Relaxed structures from a DFT study of an adlayer of Cp on Si-terminated NbSi2(10-12)

They can include metastable forms and reference structures, such as a clean host or a free molecule. Learned potentials proposed many of the starting structures, and made any amorphous part.

A slab (C20H20Nb36Si80), relaxed in rev-vdW-DF2 with the first 60 atoms held:
156
Lattice="14.3393 0 0 -1.4309 14.2677 0 0 0 27.5" pbc="T T F"
Si 10.837 1.617 6
Si 6.56 2.243 6.037
Si -0.275 5.184 6
Si 9.787 5.81 6.037
Si 2.952 8.751 6
Si 13.014 9.377 6.037
Si 6.179 12.318 6
Si 1.902 12.944 6.037
Si 13.782 0.504 6.487
Si 2.67 4.071 6.487
Si 5.897 7.638 6.487
Si 9.124 11.205 6.487
Nb 8.364 0.541 6.881
Si 4.105 1.081 6.863
Nb 11.592 4.108 6.881
Si 7.332 4.648 6.863
Nb 0.479 7.675 6.881
Si 10.559 8.215 6.863
Nb 3.706 11.241 6.881
Si -0.553 11.782 6.863
Nb 0.284 2.986 7.313
Nb 3.511 6.553 7.313
Nb 6.738 10.12 7.313
Nb 9.965 13.687 7.313
Nb 1.702 0.082 7.744
Nb 4.929 3.648 7.744
Nb 8.156 7.215 7.744
Nb 11.384 10.782 7.744
Si 9.119 3.031 7.763
Si 12.346 6.598 7.763
Si 1.234 10.165 7.763
Si 4.461 13.732 7.763
Si 12.238 1.901 8.138
Si 1.126 5.468 8.138
Si 4.353 9.035 8.138
Si 7.58 12.602 8.138
Si 6.803 2.023 8.588
Si 2.526 2.649 8.626
Si 10.03 5.59 8.588
Si 5.753 6.216 8.626
Si 13.257 9.157 8.588
Si 8.981 9.783 8.626
Si 2.145 12.724 8.588
Si 12.208 13.35 8.626
Si 9.748 0.911 9.076
Si 12.975 4.478 9.076
Si 1.863 8.045 9.076
Si 5.09 11.611 9.076
Nb 4.331 0.947 9.47
Si 0.071 1.487 9.451
Nb 7.558 4.514 9.47
Si 3.298 5.054 9.451
Nb 10.785 8.081 9.47
Si 6.525 8.621 9.451
Nb -0.327 11.648 9.47
Si 9.753 12.188 9.451
Nb 10.589 3.393 9.901
Nb -0.523 6.959 9.901
Nb 2.704 10.526 9.901
Nb 5.931 14.093 9.901
Nb 12.009 0.508 10.342
Si 5.085 3.432 10.331
Si 8.297 7.008 10.304
Nb 4.125 7.627 10.305
Si 11.54 10.57 10.317
Nb 7.345 11.206 10.316
Si 0.414 14.121 10.312
Nb 0.904 4.098 10.414
Si 8.209 2.316 10.722
Si 11.416 5.867 10.704
Si 0.344 9.417 10.73
Si 3.568 13.003 10.709
Si 2.781 2.396 11.125
Si 1.747 6.711 11.191
Si 9.197 9.563 11.182
Si 4.944 10.204 11.175
Si 12.442 13.106 11.191
Si 8.208 13.824 11.202
Si 12.882 3.145 11.258
Si 5.939 5.993 11.292
Si 5.722 1.329 11.68
Si 8.892 4.928 11.735
Si 12.198 8.498 11.664
Si 1.059 12.059 11.677
Nb 0.307 1.345 12.023
Nb 3.544 4.94 12.003
Nb 6.74 8.515 12.006
Nb 9.979 12.052 12.025
Si 13.548 5.496 12.091
Si 10.443 1.845 12.187
Si 2.549 9.051 12.208
Si 5.799 12.553 12.246
Nb 3.328 0.208 12.396
Nb 9.797 7.367 12.36
Nb 13.038 10.911 12.401
Nb 6.515 3.776 12.456
Nb 3.31 11.592 12.842
Nb 7.947 0.872 12.911
Nb 11.15 4.473 12.936
Nb 0.067 8.004 12.944
Si 7.714 10.732 12.921
Si 4.349 7.334 12.953
Si 11.021 14.243 12.976
Si 1.627 3.329 13.139
Si 4.094 2.618 13.217
Si 7.473 6.33 13.224
Si 10.627 9.76 13.188
Si -0.503 13.311 13.235
Si 1.355 5.674 13.339
Si 12.605 2.236 13.526
Si 8.903 3.249 13.47
Si 12.048 6.935 13.487
Si 8.002 12.985 13.528
Si 4.193 13.99 13.511
Si 4.896 9.701 13.559
Si 1.015 10.428 13.633
H 13.305 4.963 14.921
H 6.558 3.538 14.977
C 7.193 5.734 15.134
H 9.654 1.325 15.244
C 12.573 4.197 15.175
C 6.263 4.578 15.157
C 8.987 0.466 15.265
H 2.033 8.117 15.269
C 12.95 2.775 15.416
H 8.243 5.56 15.416
C 1.111 8.69 15.363
C 8.056 13.333 15.451
C 7.63 0.486 15.639
H 13.996 2.519 15.62
C -0.17 8.17 15.634
C 1.073 10.153 15.626
C 11.296 4.392 15.72
C 5.069 4.996 15.706
H 7.029 1.384 15.771
H 4.173 4.386 15.818
H 10.779 5.348 15.789
C 6.453 6.817 15.776
H -0.387 7.113 15.763
H 9.075 13.171 15.821
H 6.839 7.827 15.907
H 1.947 10.657 16.044
C 5.183 6.374 16.076
C 13.327 9.254 16.077
C -0.276 10.414 16.116
C 6.928 12.615 16.056
C 5.843 13.443 16.138
C 11.876 2.238 16.249
H 12.267 9.162 16.308
H 6.945 11.555 16.309
C 10.892 3.183 16.389
H -0.652 11.405 16.366
H 4.386 6.973 16.517
H 4.85 13.161 16.486
H 11.843 1.212 16.615
H 9.938 3.048 16.898

A slab (C25H25Nb36Si80), relaxed in rev-vdW-DF2 with the first 60 atoms held:
166
Lattice="14.3393 0 0 -1.4309 14.2677 0 0 0 27.5" pbc="T T F"
Si 10.837 1.617 6
Si 6.56 2.243 6.037
Si -0.275 5.184 6
Si 9.787 5.81 6.037
Si 2.952 8.751 6
Si 13.014 9.377 6.037
Si 6.179 12.318 6
Si 1.902 12.944 6.037
Si 13.782 0.504 6.487
Si 2.67 4.071 6.487
Si 5.897 7.638 6.487
Si 9.124 11.205 6.487
Nb 8.364 0.541 6.881
Si 4.105 1.081 6.863
Nb 11.592 4.108 6.881
Si 7.332 4.648 6.863
Nb 0.479 7.675 6.881
Si 10.559 8.215 6.863
Nb 3.706 11.241 6.881
Si -0.553 11.782 6.863
Nb 0.284 2.986 7.313
Nb 3.511 6.553 7.313
Nb 6.738 10.12 7.313
Nb 9.965 13.687 7.313
Nb 1.702 0.082 7.744
Nb 4.929 3.648 7.744
Nb 8.156 7.215 7.744
Nb 11.384 10.782 7.744
Si 9.119 3.031 7.763
Si 12.346 6.598 7.763
Si 1.234 10.165 7.763
Si 4.461 13.732 7.763
Si 12.238 1.901 8.138
Si 1.126 5.468 8.138
Si 4.353 9.035 8.138
Si 7.58 12.602 8.138
Si 6.803 2.023 8.588
Si 2.526 2.649 8.626
Si 10.03 5.59 8.588
Si 5.753 6.216 8.626
Si 13.257 9.157 8.588
Si 8.981 9.783 8.626
Si 2.145 12.724 8.588
Si 12.208 13.35 8.626
Si 9.748 0.911 9.076
Si 12.975 4.478 9.076
Si 1.863 8.045 9.076
Si 5.09 11.611 9.076
Nb 4.331 0.947 9.47
Si 0.071 1.487 9.451
Nb 7.558 4.514 9.47
Si 3.298 5.054 9.451
Nb 10.785 8.081 9.47
Si 6.525 8.621 9.451
Nb -0.327 11.648 9.47
Si 9.753 12.188 9.451
Nb 10.589 3.393 9.901
Nb -0.523 6.959 9.901
Nb 2.704 10.526 9.901
Nb 5.931 14.093 9.901
Nb 12.006 0.513 10.334
Si 5.085 3.445 10.307
Nb 0.895 4.061 10.296
Si 8.319 7.018 10.315
Nb 4.112 7.626 10.293
Si 11.544 10.572 10.319
Nb 7.348 11.206 10.316
Si 0.414 14.125 10.301
Si 8.226 2.298 10.714
Si 11.446 5.867 10.725
Si 0.345 9.411 10.739
Si 3.577 13 10.7
Si 12.864 3.126 11.208
Si 1.718 6.654 11.184
Si 9.194 9.556 11.194
Si 4.949 10.199 11.168
Si 12.425 13.116 11.222
Si 8.201 13.83 11.204
Si 2.709 2.434 11.273
Si 5.924 6.008 11.259
Si 5.698 1.327 11.74
Si 8.947 4.927 11.725
Si 12.209 8.488 11.667
Si 1.067 12.057 11.667
Nb 0.31 1.37 12.015
Nb 3.544 4.961 12.011
Nb 6.742 8.503 11.994
Nb 9.978 12.059 12.024
Si 10.44 1.873 12.216
Si 13.699 5.448 12.163
Si 2.567 9.045 12.209
Si 5.802 12.564 12.226
Nb 6.581 3.779 12.345
Nb 3.335 0.189 12.351
Nb 9.806 7.372 12.397
Nb 13.041 10.913 12.412
Nb 3.322 11.584 12.831
Si 12.337 0.06 12.943
Nb 7.945 0.891 12.931
Si 1.196 3.731 12.931
Nb 11.198 4.456 12.945
Si 4.381 7.36 12.929
Si 7.697 10.718 12.932
Nb 0.103 8.01 12.971
Si 4.224 2.715 13.239
Si 7.44 6.273 13.245
Si 10.664 9.796 13.163
Si -0.462 13.348 13.206
Si 12.701 2.3 13.545
Si 8.873 3.305 13.517
Si 1.733 6.079 13.542
Si 12.117 6.881 13.459
Si 7.994 12.974 13.518
Si 4.199 13.94 13.521
Si 4.929 9.721 13.558
Si 1.029 10.455 13.618
H 13.314 4.968 14.994
H 9.709 1.323 15.211
C 4.065 2.508 15.229
C 12.607 4.174 15.234
C 9.035 0.473 15.273
C 7.634 6.227 15.273
H 9.811 6.914 15.27
H 4.622 1.576 15.413
H 1.948 1.702 15.389
C 8.089 13.336 15.444
C 13.02 2.758 15.455
H 7.757 5.169 15.532
C 8.766 7.157 15.454
H 1.979 8.348 15.464
C 1.044 8.905 15.48
C 2.639 2.512 15.62
C 0.964 10.374 15.632
C 7.692 0.51 15.681
H 14.068 2.521 15.662
H 5.657 4.053 15.745
C 6.462 6.971 15.74
C -0.245 8.374 15.676
H 7.099 1.416 15.798
C 4.612 3.753 15.82
C 11.323 4.326 15.776
H 5.45 6.572 15.764
H -0.46 7.32 15.83
H 9.119 13.158 15.778
H 10.778 5.261 15.869
C 8.272 8.365 15.894
C 13.203 9.465 15.971
C -0.425 10.645 15.982
C 6.854 8.249 16.074
H 8.86 9.27 16.055
H 12.13 9.365 16.129
H 1.797 10.938 16.055
H -0.835 11.642 16.135
C 6.972 12.631 16.081
C 5.898 13.473 16.189
C 11.953 2.176 16.264
C 2.372 3.675 16.291
H 6.985 11.572 16.337
C 10.945 3.095 16.418
C 3.592 4.446 16.407
H 6.192 9.046 16.414
H 11.945 1.143 16.611
H 4.911 13.203 16.56
H 1.403 3.982 16.688
H 9.994 2.929 16.922
H 3.669 5.419 16.892

A slab (C25H25Nb36Si80), relaxed in rev-vdW-DF2 with the first 60 atoms held:
166
Lattice="14.3393 0 0 -1.4309 14.2677 0 0 0 27.5" pbc="T T F"
Si 10.837 1.617 6
Si 6.56 2.243 6.037
Si -0.275 5.184 6
Si 9.787 5.81 6.037
Si 2.952 8.751 6
Si 13.014 9.377 6.037
Si 6.179 12.318 6
Si 1.902 12.944 6.037
Si 13.782 0.504 6.487
Si 2.67 4.071 6.487
Si 5.897 7.638 6.487
Si 9.124 11.205 6.487
Nb 8.364 0.541 6.881
Si 4.105 1.081 6.863
Nb 11.592 4.108 6.881
Si 7.332 4.648 6.863
Nb 0.479 7.675 6.881
Si 10.559 8.215 6.863
Nb 3.706 11.241 6.881
Si -0.553 11.782 6.863
Nb 0.284 2.986 7.313
Nb 3.511 6.553 7.313
Nb 6.738 10.12 7.313
Nb 9.965 13.687 7.313
Nb 1.702 0.082 7.744
Nb 4.929 3.648 7.744
Nb 8.156 7.215 7.744
Nb 11.384 10.782 7.744
Si 9.119 3.031 7.763
Si 12.346 6.598 7.763
Si 1.234 10.165 7.763
Si 4.461 13.732 7.763
Si 12.238 1.901 8.138
Si 1.126 5.468 8.138
Si 4.353 9.035 8.138
Si 7.58 12.602 8.138
Si 6.803 2.023 8.588
Si 2.526 2.649 8.626
Si 10.03 5.59 8.588
Si 5.753 6.216 8.626
Si 13.257 9.157 8.588
Si 8.981 9.783 8.626
Si 2.145 12.724 8.588
Si 12.208 13.35 8.626
Si 9.748 0.911 9.076
Si 12.975 4.478 9.076
Si 1.863 8.045 9.076
Si 5.09 11.611 9.076
Nb 4.331 0.947 9.47
Si 0.071 1.487 9.451
Nb 7.558 4.514 9.47
Si 3.298 5.054 9.451
Nb 10.785 8.081 9.47
Si 6.525 8.621 9.451
Nb -0.327 11.648 9.47
Si 9.753 12.188 9.451
Nb 10.589 3.393 9.901
Nb -0.523 6.959 9.901
Nb 2.704 10.526 9.901
Nb 5.931 14.093 9.901
Nb 12.004 0.491 10.3
Si 5.077 3.429 10.305
Nb 0.891 4.066 10.311
Si 8.322 7.016 10.334
Nb 4.117 7.645 10.331
Si 11.517 10.551 10.305
Nb 7.343 11.215 10.332
Si 0.421 14.15 10.303
Si 8.23 2.298 10.716
Si 11.43 5.879 10.723
Si 0.334 9.438 10.707
Si 3.558 13.006 10.712
Si 2.754 2.429 11.203
Si 12.835 3.063 11.169
Si 5.945 5.979 11.195
Si 1.757 6.689 11.199
Si 9.191 9.547 11.225
Si 4.966 10.27 11.213
Si 8.204 13.826 11.215
Si 12.384 13.13 11.263
Si 5.734 1.351 11.66
Si 8.931 4.927 11.709
Si 12.147 8.46 11.707
Si 1.032 12.057 11.708
Nb 0.301 1.372 12.005
Nb 3.535 4.918 12.029
Nb 6.732 8.496 12.011
Nb 9.988 12.073 12.024
Si 10.465 1.89 12.157
Si 13.705 5.406 12.208
Si 2.546 9.018 12.216
Si 5.764 12.598 12.194
Nb 13.009 10.896 12.345
Nb 3.347 0.225 12.353
Nb 6.572 3.769 12.36
Nb 9.774 7.352 12.472
Si 12.337 0.165 12.948
Nb 7.966 0.891 12.937
Si 1.263 3.582 12.929
Nb 11.196 4.411 12.857
Si 4.479 7.184 12.947
Nb 0.058 8.004 12.901
Si 7.649 10.762 12.939
Nb 3.266 11.628 12.928
Si 4.218 2.611 13.205
Si 10.661 9.799 13.194
Si 7.371 6.254 13.26
Si -0.472 13.403 13.257
Si 8.897 3.307 13.514
Si 1.547 5.84 13.515
Si 12.119 6.797 13.484
Si 4.739 9.441 13.542
Si 0.952 10.443 13.499
Si 4.181 14.1 13.515
Si 12.785 2.538 13.555
Si 8.031 12.999 13.558
H 10.094 1.418 14.986
H 5.141 12.198 15.036
C 9.378 0.63 15.218
H 9.706 5.568 15.152
C 1.057 7.584 15.249
H 1.708 8.452 15.23
C 4.43 11.392 15.196
C 7.517 6.14 15.291
C 8.975 6.36 15.265
C -0.618 13.337 15.253
C 1.578 6.191 15.437
C 4.877 9.991 15.447
H 11.698 12.329 15.497
H 0.04 12.483 15.488
C 8.346 13.483 15.47
H 2.227 0.822 15.614
H 7.106 5.177 15.605
C -0.3 7.585 15.624
C 9.224 7.682 15.625
H 10.207 8.133 15.738
H 13.428 8.478 15.742
H 5.922 9.83 15.725
C 3.134 11.526 15.712
H 9.394 13.238 15.671
C 12.309 13.212 15.677
C 1.233 0.401 15.755
C 8.093 0.806 15.756
H 7.553 1.749 15.807
H 2.599 6.045 15.811
C 6.96 7.394 15.784
H 2.574 12.457 15.776
H 5.897 7.558 15.937
C 7.977 8.31 15.943
C 0.462 5.457 16.044
C 13.703 6.269 16.128
H 7.876 9.353 16.241
C 13.364 0.106 16.295
C 0.157 1.009 16.334
H 0.497 4.399 16.298
C 3.812 9.403 16.263
C 7.279 12.933 16.297
C 2.782 10.299 16.384
C 6.278 13.863 16.429
H 12.716 5.97 16.478
H 3.816 8.381 16.641
H 12.377 0.334 16.697
H 7.261 11.91 16.672
H 0.137 2.013 16.759
H 1.832 10.12 16.888
H 5.325 13.712 16.934

A slab (C25H25Nb36Si80), relaxed in rev-vdW-DF2 with the first 60 atoms held:
166
Lattice="14.3393 0 0 -1.4309 14.2677 0 0 0 27.5" pbc="T T F"
Si 10.837 1.617 6
Si 6.56 2.243 6.037
Si -0.275 5.184 6
Si 9.787 5.81 6.037
Si 2.952 8.751 6
Si 13.014 9.377 6.037
Si 6.179 12.318 6
Si 1.902 12.944 6.037
Si 13.782 0.504 6.487
Si 2.67 4.071 6.487
Si 5.897 7.638 6.487
Si 9.124 11.205 6.487
Nb 8.364 0.541 6.881
Si 4.105 1.081 6.863
Nb 11.592 4.108 6.881
Si 7.332 4.648 6.863
Nb 0.479 7.675 6.881
Si 10.559 8.215 6.863
Nb 3.706 11.241 6.881
Si -0.553 11.782 6.863
Nb 0.284 2.986 7.313
Nb 3.511 6.553 7.313
Nb 6.738 10.12 7.313
Nb 9.965 13.687 7.313
Nb 1.702 0.082 7.744
Nb 4.929 3.648 7.744
Nb 8.156 7.215 7.744
Nb 11.384 10.782 7.744
Si 9.119 3.031 7.763
Si 12.346 6.598 7.763
Si 1.234 10.165 7.763
Si 4.461 13.732 7.763
Si 12.238 1.901 8.138
Si 1.126 5.468 8.138
Si 4.353 9.035 8.138
Si 7.58 12.602 8.138
Si 6.803 2.023 8.588
Si 2.526 2.649 8.626
Si 10.03 5.59 8.588
Si 5.753 6.216 8.626
Si 13.257 9.157 8.588
Si 8.981 9.783 8.626
Si 2.145 12.724 8.588
Si 12.208 13.35 8.626
Si 9.748 0.911 9.076
Si 12.975 4.478 9.076
Si 1.863 8.045 9.076
Si 5.09 11.611 9.076
Nb 4.331 0.947 9.47
Si 0.071 1.487 9.451
Nb 7.558 4.514 9.47
Si 3.298 5.054 9.451
Nb 10.785 8.081 9.47
Si 6.525 8.621 9.451
Nb -0.327 11.648 9.47
Si 9.753 12.188 9.451
Nb 10.589 3.393 9.901
Nb -0.523 6.959 9.901
Nb 2.704 10.526 9.901
Nb 5.931 14.093 9.901
Nb 12.006 0.513 10.333
Si 5.085 3.445 10.306
Nb 0.895 4.062 10.298
Si 8.32 7.018 10.316
Nb 4.112 7.627 10.293
Si 11.543 10.571 10.32
Nb 7.347 11.206 10.317
Si 0.413 14.125 10.301
Si 8.225 2.297 10.714
Si 11.445 5.867 10.726
Si 0.344 9.411 10.74
Si 3.576 13 10.7
Si 12.864 3.126 11.208
Si 1.718 6.655 11.183
Si 9.193 9.556 11.195
Si 4.948 10.2 11.167
Si 12.426 13.116 11.219
Si 8.201 13.831 11.204
Si 2.709 2.435 11.272
Si 5.924 6.008 11.254
Si 5.699 1.326 11.739
Si 8.947 4.927 11.726
Si 12.207 8.487 11.668
Si 1.067 12.057 11.668
Nb 0.31 1.37 12.015
Nb 3.544 4.963 12.01
Nb 6.741 8.504 11.994
Nb 9.979 12.06 12.023
Si 10.437 1.875 12.214
Si 13.699 5.446 12.162
Si 2.566 9.046 12.208
Si 5.801 12.566 12.228
Nb 6.581 3.779 12.344
Nb 3.335 0.19 12.353
Nb 9.803 7.372 12.402
Nb 13.04 10.913 12.411
Nb 3.321 11.585 12.831
Si 12.345 0.057 12.942
Nb 7.945 0.893 12.931
Si 1.2 3.728 12.932
Nb 11.198 4.454 12.945
Si 4.382 7.362 12.928
Si 7.691 10.722 12.93
Nb 0.102 8.008 12.97
Si 4.222 2.715 13.238
Si 7.432 6.274 13.244
Si 10.665 9.797 13.16
Si -0.464 13.347 13.206
Si 12.694 2.296 13.544
Si 8.871 3.308 13.52
Si 1.732 6.079 13.541
Si 12.119 6.879 13.46
Si 7.994 12.976 13.52
Si 4.197 13.943 13.526
Si 4.927 9.724 13.558
Si 1.026 10.453 13.617
H 13.327 4.957 14.99
H 9.714 1.331 15.205
C 4.069 2.536 15.231
C 12.619 4.166 15.237
H 9.816 6.85 15.24
C 9.041 0.481 15.272
C 7.62 6.233 15.275
H 4.654 1.622 15.424
H 1.976 1.673 15.405
C 8.782 7.131 15.427
C 8.097 13.345 15.445
C 13.026 2.748 15.455
H 7.713 5.175 15.543
H 1.977 8.351 15.461
C 1.042 8.905 15.477
C 2.644 2.503 15.627
C 0.959 10.374 15.631
C 7.699 0.517 15.684
H 14.074 2.502 15.651
H 5.615 4.136 15.72
C 6.478 7.019 15.745
C -0.245 8.371 15.677
H 7.106 1.422 15.799
C 4.581 3.804 15.804
C 11.338 4.323 15.783
H 5.454 6.652 15.789
H -0.458 7.317 15.831
H 9.129 13.169 15.773
H 10.797 5.26 15.877
C 8.33 8.361 15.855
H 8.947 9.249 15.995
C 13.201 9.461 15.975
C -0.43 10.642 15.984
C 6.912 8.29 16.055
H 12.129 9.358 16.137
H 1.792 10.939 16.054
H -0.841 11.638 16.139
C 6.983 12.64 16.086
C 5.909 13.481 16.195
C 11.959 2.17 16.265
C 2.345 3.666 16.284
H 7 11.582 16.345
C 10.956 3.093 16.423
C 3.543 4.475 16.386
H 6.279 9.112 16.39
H 11.948 1.137 16.61
H 4.923 13.21 16.569
H 1.369 3.95 16.679
H 10.005 2.93 16.928
H 3.591 5.457 16.857

A slab (C25H25Nb36Si80), relaxed in rev-vdW-DF2 with the first 60 atoms held:
166
Lattice="14.3393 0 0 -1.4309 14.2677 0 0 0 27.5" pbc="T T F"
Si 10.837 1.617 6
Si 6.56 2.243 6.037
Si -0.275 5.184 6
Si 9.787 5.81 6.037
Si 2.952 8.751 6
Si 13.014 9.377 6.037
Si 6.179 12.318 6
Si 1.902 12.944 6.037
Si 13.782 0.504 6.487
Si 2.67 4.071 6.487
Si 5.897 7.638 6.487
Si 9.124 11.205 6.487
Nb 8.364 0.541 6.881
Si 4.105 1.081 6.863
Nb 11.592 4.108 6.881
Si 7.332 4.648 6.863
Nb 0.479 7.675 6.881
Si 10.559 8.215 6.863
Nb 3.706 11.241 6.881
Si -0.553 11.782 6.863
Nb 0.284 2.986 7.313
Nb 3.511 6.553 7.313
Nb 6.738 10.12 7.313
Nb 9.965 13.687 7.313
Nb 1.702 0.082 7.744
Nb 4.929 3.648 7.744
Nb 8.156 7.215 7.744
Nb 11.384 10.782 7.744
Si 9.119 3.031 7.763
Si 12.346 6.598 7.763
Si 1.234 10.165 7.763
Si 4.461 13.732 7.763
Si 12.238 1.901 8.138
Si 1.126 5.468 8.138
Si 4.353 9.035 8.138
Si 7.58 12.602 8.138
Si 6.803 2.023 8.588
Si 2.526 2.649 8.626
Si 10.03 5.59 8.588
Si 5.753 6.216 8.626
Si 13.257 9.157 8.588
Si 8.981 9.783 8.626
Si 2.145 12.724 8.588
Si 12.208 13.35 8.626
Si 9.748 0.911 9.076
Si 12.975 4.478 9.076
Si 1.863 8.045 9.076
Si 5.09 11.611 9.076
Nb 4.331 0.947 9.47
Si 0.071 1.487 9.451
Nb 7.558 4.514 9.47
Si 3.298 5.054 9.451
Nb 10.785 8.081 9.47
Si 6.525 8.621 9.451
Nb -0.327 11.648 9.47
Si 9.753 12.188 9.451
Nb 10.589 3.393 9.901
Nb -0.523 6.959 9.901
Nb 2.704 10.526 9.901
Nb 5.931 14.093 9.901
Nb 12.007 0.51 10.336
Si 5.083 3.439 10.304
Nb 0.9 4.063 10.307
Si 8.324 7.017 10.322
Nb 4.108 7.626 10.29
Si 11.538 10.565 10.318
Nb 7.348 11.205 10.318
Si 0.423 14.125 10.316
Si 8.222 2.297 10.708
Si 11.438 5.869 10.73
Si 0.341 9.412 10.739
Si 3.571 13.008 10.703
Si 12.869 3.13 11.22
Si 5.924 6.01 11.236
Si 1.717 6.662 11.187
Si 9.199 9.547 11.198
Si 4.947 10.198 11.164
Si 12.434 13.104 11.185
Si 8.208 13.834 11.211
Si 2.721 2.425 11.261
Si 5.686 1.331 11.744
Si 8.948 4.925 11.724
Si 12.191 8.483 11.678
Si 1.063 12.064 11.672
Nb 0.308 1.365 12.015
Nb 3.544 4.969 12.004
Nb 6.74 8.507 12.003
Nb 9.979 12.053 12.019
Si 13.693 5.456 12.149
Si 10.414 1.883 12.187
Si 2.559 9.051 12.214
Si 5.815 12.55 12.212
Nb 6.588 3.78 12.338
Nb 3.317 0.203 12.41
Nb 9.788 7.361 12.429
Nb 13.035 10.911 12.406
Nb 3.318 11.583 12.827
Nb 7.947 0.897 12.923
Si 1.224 3.701 12.941
Nb 11.207 4.452 12.937
Si 4.38 7.366 12.915
Si 7.702 10.725 12.93
Nb 0.091 8.014 12.969
Si 10.986 14.26 12.956
Si 4.239 2.743 13.215
Si 7.354 6.279 13.247
Si 10.646 9.787 13.181
Si -0.528 13.333 13.213
Si 12.627 2.239 13.52
Si 8.861 3.314 13.527
Si 1.677 6.044 13.531
Si 12.112 6.876 13.471
Si 7.992 12.97 13.524
Si 4.238 13.915 13.499
Si 4.925 9.733 13.555
Si 1.02 10.465 13.632
H 13.512 4.852 14.9
H 3.393 0.101 15.217
H 9.794 1.344 15.169
C 4.047 2.295 15.159
C 12.757 4.129 15.207
H 9.288 5.486 15.229
C 9.098 0.512 15.255
C 7.177 6.276 15.28
H 5.118 2.137 15.374
C 13.042 2.688 15.419
C 8.643 6.347 15.365
C 8.111 13.364 15.445
C 3.158 1.14 15.451
H 1.973 8.343 15.459
C 1.041 8.903 15.488
H 14.073 2.35 15.559
H 6.64 5.365 15.559
C 7.76 0.593 15.67
C 6.714 7.595 15.699
C 9.002 7.645 15.711
C -0.248 8.373 15.687
C 0.965 10.37 15.654
H 7.199 1.52 15.774
C 3.401 3.434 15.832
C 11.524 4.406 15.805
H 3.785 4.453 15.816
H -0.466 7.319 15.83
H 5.667 7.88 15.787
H 10.019 8.011 15.835
H 9.139 13.16 15.77
H 11.1 5.4 15.919
C 7.808 8.403 15.924
C 13.206 9.465 15.999
C -0.418 10.641 16.018
H 1.805 10.931 16.066
C 6.98 12.704 16.106
C 2.081 1.589 16.166
H 12.134 9.371 16.165
H 7.778 9.46 16.188
H -0.826 11.638 16.18
C 5.932 13.579 16.206
C 11.961 2.207 16.27
C 2.226 3.008 16.394
H 6.959 11.651 16.38
H 1.252 0.972 16.513
C 11.05 3.218 16.46
H 11.868 1.178 16.617
H 4.94 13.346 16.589
H 1.514 3.635 16.932
H 10.104 3.139 16.995
